Relaxed structures from a DFT study of these cases:
- Pt in place of one Si atom 0.6 Å below the Ni-terminated δ-Ni2Si(100) surface; axes b < a < c
- Pt in place of one Si atom 3.1 Å below the Ni-terminated δ-Ni2Si(100) surface; axes b < a < c
- Pt in place of one Si atom 3.5 Å below the Ni-terminated δ-Ni2Si(100) surface; axes b < a < c

They can include metastable forms, forms that only their symmetry keeps from distorting, and reference structures, such as a clean host or a free molecule. Many lattices were held, and may come from another functional. Learned potentials proposed many of the starting structures, and made any amorphous part.

A slab (40 Ni, 1 Pt and 19 Si atoms), relaxed in rev-vdW-DF2 with the first 24 atoms held:
60
Lattice="7.9554 0 0 -3.4654 6.5672 0 0 0 25.6" pbc="T T F"
Ni 0.833 1.489 5.5
Ni -0.9 4.773 5.5
Ni 3.056 2.662 6.145
Ni 1.323 5.945 6.145
Si 6.811 0.446 6.372
Si 5.078 3.729 6.372
Si 2.833 0.446 6.732
Si 1.101 3.729 6.732
Ni -0.922 2.662 6.958
Ni -2.655 5.945 6.958
Ni 4.811 1.489 7.603
Ni 3.078 4.773 7.603
Ni 1.412 1.794 8.006
Ni -0.321 5.078 8.006
Ni 7.145 0.622 8.652
Ni 5.412 3.905 8.652
Si 3.39 2.838 8.878
Si 1.657 6.122 8.878
Si -0.588 2.838 9.238
Si -2.321 6.122 9.238
Ni 3.167 0.622 9.464
Ni 1.434 3.905 9.464
Ni 5.39 1.794 10.109
Ni 3.657 5.078 10.109
Ni 0.82 1.482 10.531
Ni -0.902 4.771 10.52
Ni 1.322 5.946 11.123
Ni 3.055 2.662 11.158
Si 6.81 0.446 11.418
Si 5.085 3.733 11.357
Si 2.828 0.448 11.752
Si 1.099 3.725 11.752
Ni -0.913 2.662 12.013
Ni -2.65 5.953 12.013
Ni 4.818 1.453 12.591
Ni 3.051 4.801 12.59
Ni 1.36 1.768 13.039
Ni -0.313 5.084 12.997
Ni 5.44 3.921 13.585
Ni 7.105 0.602 13.709
Si 3.393 2.841 13.833
Si 1.643 6.115 13.972
Si -0.638 2.8 14.337
Si -2.381 6.103 14.337
Ni 3.127 0.62 14.437
Ni 1.409 3.876 14.436
Ni 5.263 1.902 15.056
Ni 3.673 4.915 15.056
Ni -0.813 4.819 15.459
Ni 0.891 1.521 15.617
Ni 2.986 2.627 16.091
Ni 1.187 5.875 16.194
Pt 6.772 0.427 16.569
Si 2.771 0.456 16.791
Ni -0.993 2.8 16.753
Si 4.901 3.637 16.768
Si 1.073 3.674 16.792
Ni -2.582 5.811 16.752
Ni 4.699 1.462 17.442
Ni 2.992 4.698 17.442

A slab (40 Ni, 1 Pt and 19 Si atoms), relaxed in rev-vdW-DF2 with the first 24 atoms held:
60
Lattice="7.9554 0 0 -3.4654 6.5672 0 0 0 25.6" pbc="T T F"
Ni 0.833 1.489 5.5
Ni -0.9 4.773 5.5
Ni 3.056 2.662 6.145
Ni 1.323 5.945 6.145
Si 6.811 0.446 6.372
Si 5.078 3.729 6.372
Si 2.833 0.446 6.732
Si 1.101 3.729 6.732
Ni -0.922 2.662 6.958
Ni -2.655 5.945 6.958
Ni 4.811 1.489 7.603
Ni 3.078 4.773 7.603
Ni 1.412 1.794 8.006
Ni -0.321 5.078 8.006
Ni 7.145 0.622 8.652
Ni 5.412 3.905 8.652
Si 3.39 2.838 8.878
Si 1.657 6.122 8.878
Si -0.588 2.838 9.238
Si -2.321 6.122 9.238
Ni 3.167 0.622 9.464
Ni 1.434 3.905 9.464
Ni 5.39 1.794 10.109
Ni 3.657 5.078 10.109
Ni 0.872 1.503 10.505
Ni -0.867 4.798 10.505
Ni 3.081 2.658 11.154
Ni 1.334 5.968 11.154
Si 6.84 0.452 11.339
Si 5.1 3.749 11.338
Si 2.857 0.458 11.827
Si 1.13 3.745 11.759
Ni -0.891 2.678 11.896
Ni -2.63 5.958 11.947
Ni 4.89 1.531 12.59
Ni 3.087 4.778 12.581
Ni 1.384 1.822 13.045
Ni -0.313 5.04 13.044
Ni 7.094 0.604 13.574
Ni 5.369 3.874 13.572
Si 3.384 2.896 13.921
Si 1.701 6.084 13.923
Si -0.666 2.798 14.164
Ni 3.322 0.704 14.324
Ni 1.306 3.838 14.52
Pt -2.282 6.142 14.51
Ni 3.478 4.984 15.083
Ni 5.456 1.833 15.199
Ni 0.322 1.546 15.859
Ni -1.141 4.32 15.86
Ni 2.734 2.507 16.081
Ni 1.012 5.767 16.081
Si 2.465 0.252 16.517
Si 6.425 0.279 16.881
Si 4.723 3.506 16.882
Si 0.803 3.572 16.881
Ni -2.99 5.77 16.936
Ni 4.403 1.275 17.385
Ni -1.258 2.485 17.429
Ni 2.755 4.603 17.423

A slab (40 Ni, 1 Pt and 19 Si atoms), relaxed in rev-vdW-DF2 with the first 24 atoms held:
60
Lattice="7.9554 0 0 -3.4654 6.5672 0 0 0 25.6" pbc="T T F"
Ni 0.833 1.489 5.5
Ni -0.9 4.773 5.5
Ni 3.056 2.662 6.145
Ni 1.323 5.945 6.145
Si 6.811 0.446 6.372
Si 5.078 3.729 6.372
Si 2.833 0.446 6.732
Si 1.101 3.729 6.732
Ni -0.922 2.662 6.958
Ni -2.655 5.945 6.958
Ni 4.811 1.489 7.603
Ni 3.078 4.773 7.603
Ni 1.412 1.794 8.006
Ni -0.321 5.078 8.006
Ni 7.145 0.622 8.652
Ni 5.412 3.905 8.652
Si 3.39 2.838 8.878
Si 1.657 6.122 8.878
Si -0.588 2.838 9.238
Si -2.321 6.122 9.238
Ni 3.167 0.622 9.464
Ni 1.434 3.905 9.464
Ni 5.39 1.794 10.109
Ni 3.657 5.078 10.109
Ni 0.724 1.431 10.574
Ni -0.928 4.757 10.558
Ni 2.965 2.614 11.033
Ni 1.302 5.934 11.117
Si 5.074 3.726 11.381
Si 6.712 0.393 11.671
Si 2.823 0.421 11.781
Si 1.075 3.733 11.781
Ni -0.928 2.64 12.091
Ni -2.676 5.952 12.092
Ni 4.645 1.719 12.539
Ni 3.176 4.505 12.539
Ni 1.47 1.825 13.053
Ni -0.43 5.02 13.08
Ni 5.42 3.908 13.686
Pt 1.73 6.158 13.681
Ni 7.338 0.722 13.888
Si 3.407 2.846 14.102
Si -0.6 2.894 14.413
Si -2.279 6.077 14.415
Ni 3.131 0.635 14.591
Ni 1.426 3.865 14.592
Ni 5.374 1.856 15.122
Ni 3.7 5.028 15.122
Ni 0.985 1.566 15.68
Ni -0.746 4.85 15.672
Ni 1.385 5.975 16.133
Ni 3.079 2.67 16.315
Si 6.84 0.457 16.678
Ni -0.881 2.708 16.815
Ni -2.591 5.948 16.816
Si 2.922 0.437 16.904
Si 5.044 3.708 16.927
Si 1.147 3.801 16.904
Ni 4.903 1.458 17.495
Ni 3.107 4.86 17.495
